Relaxed structures: Cmcm Zr3AlN(001) on R-3m MgCN2(01-12)

5 cells of Zr3AlN(001) on 6 of MgCN2(01-12), with [1-10] along [20-2-1]; the film is strained by +1.9% and −0.1% in the plane and −0.5% along its normal. The learned potential PET-MAD placed the film on the substrate, for up to three pairs of terminations. DFT then relaxed up to 6 Å on each side of the interface, with the rest of the substrate held and the rest of the film rigid, and the same atoms of each slab alone.

The interface (15 Al, 42 C, 42 Mg, 99 N and 45 Zr atoms), relaxed in r2SCAN+rVV10:
243
Lattice="3.2429 5.0642 0 -12.9714 10.1284 0 0 0 43.2" pbc="T T F"
N -1.623 2.479 6.525
N -8.109 7.543 6.525
N -4.866 7.543 6.525
N -1.623 7.543 6.525
N -11.352 12.607 6.525
N -8.109 12.607 6.525
C -1.621 1.314 6.85
C -8.107 6.379 6.85
C -4.864 6.379 6.85
C -1.621 6.379 6.85
C -11.35 11.443 6.85
C -8.107 11.443 6.85
Mg -3.244 3.781 6.964
Mg -0.001 3.781 6.964
Mg -9.73 8.845 6.964
Mg -6.487 8.845 6.964
Mg -3.244 8.845 6.964
Mg -9.73 13.909 6.964
N -4.865 5.197 7.218
N -1.622 5.197 7.218
N 1.621 5.197 7.218
N -11.351 10.261 7.218
N -8.108 10.261 7.218
N -4.865 10.261 7.218
N -3.244 3.556 9.096
N -0.001 3.556 9.096
N -9.73 8.62 9.096
N -6.487 8.62 9.096
N -3.244 8.62 9.096
N -9.73 13.684 9.096
C -0.001 2.411 9.51
Mg -4.866 4.945 9.459
Mg -1.623 4.945 9.459
Mg 1.62 4.945 9.459
C -6.487 7.475 9.51
C -3.244 7.475 9.51
C -0.001 7.475 9.51
Mg -11.351 10.01 9.459
Mg -8.108 10.01 9.459
Mg -4.866 10.01 9.459
C -9.73 12.539 9.51
C -6.487 12.539 9.51
N -0.001 1.263 9.922
N -6.486 6.327 9.922
N -3.244 6.327 9.922
N -0.001 6.327 9.922
N -9.729 11.391 9.922
N -6.486 11.391 9.922
N -4.864 4.582 11.641
N -1.621 4.582 11.641
N 1.621 4.582 11.641
N -11.35 9.646 11.641
N -8.107 9.646 11.641
N -4.864 9.646 11.641
Mg 0 0.911 12.094
C -1.621 3.443 12.094
C 1.621 3.443 12.094
Mg -6.486 5.975 12.094
Mg -3.243 5.975 12.094
Mg 0 5.975 12.094
C -8.107 8.507 12.094
C -4.864 8.507 12.094
C -1.621 8.507 12.094
Mg -9.729 11.039 12.094
Mg -6.486 11.039 12.094
C -8.107 13.572 12.094
N -1.621 2.304 12.548
N -8.107 7.369 12.548
N -4.864 7.369 12.548
N -1.621 7.369 12.548
N -11.35 12.433 12.548
N -8.107 12.433 12.548
N 0 0.556 14.251
N -6.486 5.62 14.251
N -3.243 5.62 14.251
N 0 5.62 14.251
N -9.729 10.684 14.251
N -6.486 10.684 14.251
Mg -1.621 1.949 14.704
C -3.243 4.481 14.704
C 0 4.481 14.704
Mg -8.107 7.013 14.704
Mg -4.864 7.013 14.704
Mg -1.621 7.013 14.704
C -9.729 9.546 14.704
C -6.486 9.546 14.704
C -3.243 9.546 14.704
Mg -11.35 12.078 14.704
Mg -8.107 12.078 14.704
C -9.729 14.61 14.704
N -3.243 3.343 15.157
N 0 3.343 15.157
N -9.729 8.407 15.157
N -6.486 8.407 15.157
N -3.243 8.407 15.157
N -9.729 13.471 15.157
N -1.621 1.594 16.86
N -8.107 6.658 16.86
N -4.864 6.658 16.86
N -1.621 6.658 16.86
N -11.35 11.723 16.86
N -8.107 11.723 16.86
Mg -3.243 2.988 17.313
Mg 0 2.988 17.313
C -4.864 5.52 17.313
C -1.621 5.52 17.313
C 1.621 5.52 17.313
Mg -9.729 8.052 17.313
Mg -6.486 8.052 17.313
Mg -3.243 8.052 17.313
C -11.35 10.584 17.313
C -8.107 10.584 17.313
C -4.864 10.584 17.313
Mg -9.729 13.116 17.313
N -4.864 4.381 17.766
N -1.621 4.381 17.766
N 1.621 4.381 17.766
N -11.35 9.445 17.766
N -8.107 9.445 17.766
N -4.864 9.445 17.766
N -6.499 7.649 19.428
N -9.767 7.673 19.444
N 0.005 2.707 19.515
N -3.194 7.667 19.504
N -9.753 12.786 19.495
N -3.222 2.67 19.552
C 0.001 1.554 19.924
Mg 1.624 4.104 19.909
C -6.451 6.524 19.893
Mg -11.358 9.101 19.892
Mg -8.141 9.051 19.888
Mg -4.873 9.072 19.892
C -9.747 11.625 19.888
C -6.526 11.589 19.87
Mg -4.818 4.022 19.959
Mg -1.606 4.065 20.02
C -3.209 6.549 20
C 0.012 6.596 20.011
N -0.004 0.405 20.337
N -6.524 10.445 20.296
N -9.741 10.472 20.287
N -6.413 5.389 20.357
N -3.225 5.428 20.5
N 0.011 5.461 20.46
N -4.927 8.73 21.943
N -8.205 8.649 21.997
N 1.705 3.882 22.108
N -8.116 13.879 22.07
C 1.672 2.679 22.34
N -1.569 3.649 22.298
C -8.205 7.501 22.433
Mg -3.295 10.125 22.43
C -8.155 12.704 22.404
C -4.859 7.657 22.534
Mg -6.604 10.008 22.454
Mg -9.746 10.107 22.492
Mg -12.863 10.215 22.505
Mg 0.088 5.097 22.75
Mg -3.114 5.35 22.704
N -8.193 11.528 22.731
N -11.338 11.635 22.67
C -1.455 2.513 22.788
N -4.807 3.815 22.832
N -4.951 11.421 22.86
N -4.788 6.579 23.098
N -1.333 6.459 23.169
N -1.381 1.438 23.415
C -1.363 7.734 23.506
Zr -5.165 4.445 24.927
Zr 1.397 2.382 24.951
Zr -1.935 3.402 24.984
Zr -8.309 11.524 25.015
N 0.1 4.275 25.09
Zr -5.105 10.602 25.079
N -3.158 5.323 25.264
N -9.609 13.393 25.262
Zr -1.158 6.327 25.417
N -6.409 6.414 25.446
N -6.364 12.454 25.404
Zr -4.407 7.259 25.603
Zr 2.126 5.212 25.7
Zr -7.617 8.357 25.703
Zr -10.862 9.274 25.751
Al -2.345 2.078 27.483
Zr -0.039 3.853 27.504
Zr -3.26 4.86 27.527
Al -2.32 8.133 27.5
Al -12.059 11.231 27.532
Zr -6.51 5.874 27.617
Al -5.53 9.167 27.562
Al -8.795 10.209 27.581
Zr -6.504 11.938 27.619
Zr -9.783 12.947 27.574
Zr 2.136 5.267 29.365
Zr -1.096 6.265 29.403
Zr -4.319 7.282 29.404
Zr -7.568 8.309 29.415
Zr -10.832 9.32 29.397
N 0.111 4.366 29.795
N -3.132 5.379 29.795
N -6.375 6.392 29.795
N -6.375 12.469 29.795
N -9.618 13.481 29.795
Zr 1.314 2.456 30.185
Zr -1.928 3.469 30.185
Zr -5.171 4.482 30.185
Zr -5.171 10.559 30.185
Zr -8.414 11.572 30.185
Al -0.719 1.547 32.004
Zr 0.255 4.895 32.023
Zr -2.988 5.907 32.023
Zr -6.231 6.92 32.023
Al -0.719 7.624 32.004
Zr -9.473 7.933 32.023
Al -3.962 8.636 32.004
Al -7.205 9.649 32.004
Al -10.448 10.662 32.004
Zr -9.473 14.01 32.023
Zr 1.307 2.446 33.85
Zr -1.936 3.459 33.85
Zr -5.178 4.472 33.85
Zr -5.178 10.549 33.85
Zr -8.421 11.562 33.85
N 0.101 4.349 34.217
N -3.142 5.362 34.217
N -6.385 6.375 34.217
N -6.385 12.452 34.217
N -9.627 13.465 34.217
Zr 2.149 5.281 34.629
Zr -1.094 6.294 34.629
Zr -4.337 7.306 34.629
Zr -7.58 8.319 34.629
Zr -10.822 9.332 34.629
Zr -0.025 3.871 36.338
Zr -3.268 4.884 36.338
Zr -6.511 5.897 36.338
Zr -6.511 11.974 36.338
Zr -9.754 12.987 36.338
Al -2.321 2.076 36.544
Al -2.322 8.153 36.544
Al -5.564 9.166 36.544
Al -8.807 10.179 36.544
Al -12.05 11.192 36.544

The strained slab of Cmcm Zr3AlN(001) alone (15 Al, 15 N and 45 Zr atoms), relaxed in r2SCAN+rVV10:
75
Lattice="3.2429 5.0642 0 -12.9714 10.1284 0 0 0 25.6" pbc="T T F"
Zr 1.341 2.408 7.042
Zr -1.902 3.421 7.041
Zr -5.145 4.434 7.042
Zr -5.145 10.511 7.041
Zr -8.388 11.523 7.041
N 0.125 4.27 7.274
N -3.118 5.282 7.274
N -6.361 6.295 7.274
N -6.361 12.372 7.274
N -9.603 13.385 7.274
Zr 2.177 5.178 7.731
Zr -1.066 6.19 7.731
Zr -4.309 7.203 7.731
Zr -7.552 8.216 7.73
Zr -10.795 9.229 7.731
Al -2.267 2.063 9.546
Al -2.267 8.14 9.546
Al -5.51 9.153 9.546
Al -8.752 10.166 9.546
Al -11.995 11.179 9.546
Zr 0.007 3.808 9.58
Zr -3.235 4.821 9.58
Zr -6.478 5.834 9.58
Zr -6.478 11.911 9.58
Zr -9.721 12.924 9.58
Zr 2.197 5.241 11.41
Zr -1.046 6.254 11.41
Zr -4.289 7.267 11.41
Zr -7.532 8.28 11.41
Zr -10.774 9.292 11.41
N 0.155 4.344 11.801
N -3.087 5.356 11.801
N -6.33 6.369 11.801
N -6.33 12.446 11.801
N -9.573 13.459 11.801
Zr 1.359 2.434 12.191
Zr -1.884 3.447 12.191
Zr -5.127 4.459 12.191
Zr -5.127 10.536 12.191
Zr -8.37 11.549 12.191
Al -0.675 1.524 14.009
Zr 0.3 4.872 14.029
Zr -2.943 5.885 14.029
Zr -6.186 6.898 14.029
Al -0.675 7.601 14.009
Zr -9.429 7.911 14.029
Al -3.918 8.614 14.009
Al -7.16 9.627 14.009
Al -10.403 10.64 14.009
Zr -9.429 13.988 14.029
Zr 1.352 2.424 15.856
Zr -1.891 3.437 15.856
Zr -5.134 4.449 15.856
Zr -5.134 10.527 15.856
Zr -8.377 11.539 15.856
N 0.146 4.327 16.222
N -3.097 5.34 16.222
N -6.34 6.353 16.222
N -6.34 12.43 16.222
N -9.583 13.443 16.222
Zr 2.194 5.258 16.634
Zr -1.049 6.271 16.634
Zr -4.292 7.284 16.634
Zr -7.535 8.297 16.634
Zr -10.778 9.31 16.634
Zr 0.019 3.849 18.344
Zr -3.223 4.862 18.344
Zr -6.466 5.875 18.344
Zr -6.466 11.952 18.344
Zr -9.709 12.965 18.344
Al -2.277 2.054 18.55
Al -2.277 8.131 18.55
Al -5.52 9.144 18.55
Al -8.762 10.157 18.55
Al -12.005 11.17 18.55

The strained slab of Cmcm Zr3AlN(001) alone (15 Al, 15 N and 45 Zr atoms), relaxed in r2SCAN+rVV10:
75
Lattice="3.2429 5.0642 0 -12.9714 10.1284 0 0 0 25.6" pbc="T T F"
Al -0.801 1.19 7.03
Al -0.806 7.269 7.03
Al -4.047 8.281 7.03
Al -7.288 9.294 7.03
Al -10.535 10.308 7.03
Zr 1.49 2.967 7.225
Zr -1.753 3.978 7.225
Zr -4.997 4.993 7.225
Zr -4.995 11.069 7.225
Zr -8.24 12.082 7.225
Zr 0.415 5.38 8.948
Zr -2.828 6.392 8.949
Zr -6.07 7.405 8.949
Zr -9.314 8.418 8.948
Zr -9.313 14.495 8.949
N 1.612 3.429 9.361
N -1.63 4.442 9.361
N -4.873 5.454 9.361
N -8.116 6.467 9.361
N -8.116 12.544 9.361
Zr -0.424 2.544 9.735
Zr -3.666 3.556 9.735
Zr -3.666 9.634 9.735
Zr -6.909 10.647 9.735
Zr -10.152 11.659 9.735
Zr 1.756 3.953 11.572
Zr -1.487 4.965 11.572
Zr -4.729 5.978 11.572
Al 0.781 6.687 11.572
Zr -7.972 6.991 11.572
Al -2.461 7.7 11.573
Al -5.704 8.713 11.573
Al -8.947 9.725 11.572
Al -12.19 10.738 11.573
Zr -7.972 13.068 11.572
Zr -0.422 2.541 13.409
Zr -3.665 3.554 13.409
Zr -3.665 9.631 13.409
Zr -6.908 10.644 13.409
Zr -10.151 11.656 13.409
N 1.616 3.439 13.797
N -1.627 4.452 13.797
N -4.869 5.465 13.797
N -8.112 6.478 13.797
N -8.112 12.555 13.797
Zr 0.41 5.347 14.193
Zr -2.833 6.36 14.193
Zr -6.076 7.373 14.193
Zr -9.319 8.386 14.193
Zr -9.319 14.463 14.193
Zr 1.464 2.887 15.999
Zr -1.779 3.9 15.999
Zr -5.022 4.913 15.999
Zr -5.022 10.99 15.999
Zr -8.265 12.002 15.999
Al -0.808 1.153 16.058
Al -0.809 7.23 16.058
Al -4.051 8.243 16.058
Al -7.294 9.256 16.058
Al -10.537 10.269 16.058
Zr 0.381 5.279 17.857
Zr -2.862 6.292 17.857
Zr -6.105 7.305 17.857
Zr -9.347 8.318 17.857
Zr -9.347 14.395 17.857
N 1.577 3.334 18.313
N -1.666 4.347 18.313
N -4.909 5.36 18.313
N -8.151 6.373 18.313
N -8.151 12.45 18.313
Zr -0.428 2.52 18.545
Zr -3.671 3.533 18.545
Zr -3.671 9.61 18.545
Zr -6.914 10.623 18.545
Zr -10.157 11.636 18.545
